Relaxed structures: Au7In3 with Ga on 5 of 18 In sites

The cell and atoms relaxed within their starting symmetry. The learned potential PET-MAD chose the sites of any additives.

The crystal (Au42Ga5In13), relaxed in r2SCAN:
60
Lattice="8.5375 0.0144 0.023 0.0203 12.3476 0.0136 0.0179 -6.162 10.6954" pbc="T T T"
In 2.041 10.134 0.227
Au 7.567 9.775 0.514
Au 2.973 7.381 0.845
Au 7.623 4.541 1.181
Au 1.967 4.559 1.515
In 0.227 7.162 1.482
Ga 4.567 5.135 1.606
Au 5.706 7.496 1.661
In 2.066 1.333 1.781
Ga 6.46 -0.99 2.217
Au 7.659 1.396 2.268
Au 3.913 10.701 2.326
Au 0.75 -1.073 2.522
Au 4.772 1.109 2.506
Au 5.822 3.588 3.233
Au 1.904 8.876 3.369
Au 7.515 9.01 3.417
Au 2.867 6.254 3.508
Au 7.158 6.069 3.601
Ga 4.55 8.489 3.74
Au 3.081 3.104 3.835
In 0.265 3.819 3.754
Au 0.918 1.258 4.561
Au 5.523 -1.559 4.713
Au 2.7 -1.029 4.766
Au 6.587 1.305 4.876
In 8.266 -1.309 5.254
Ga 4.003 1.138 5.253
In 4.768 5.058 5.412
In 0.416 7.418 5.399
Au 6.036 7.583 5.712
Au 1.938 4.905 5.829
Au 3.163 7.706 5.991
Au 7.59 4.981 6.253
In 8.291 2.29 7.027
In 3.838 -2.146 7.141
Au 1.421 -0.056 7.107
Au 5.596 2.974 7.126
Au 5.683 0.11 7.245
Au 2.76 2.417 7.152
Au 1.043 -2.894 7.283
Au 6.675 -2.499 7.339
Au 3.758 4.866 8.172
Au 7.797 7.372 8.172
Au 4.898 -4.662 8.302
Au 0.872 4.512 8.438
In 2.155 7.127 8.653
In 6.496 5.021 8.987
Ga 4.022 1.209 9.079
In 8.252 -0.922 9.193
Au 2.675 -1.011 9.433
Au 0.991 1.701 9.521
Au 6.685 1.434 9.59
Au 5.51 -1.259 9.872
Au 0.857 -3.319 10.267
Au 4.768 3.325 10.549
Au 0.17 -6.118 10.62
In 6.505 -3.958 10.577
Au 3.768 -3.349 10.69
Au 4.189 6.176 10.679
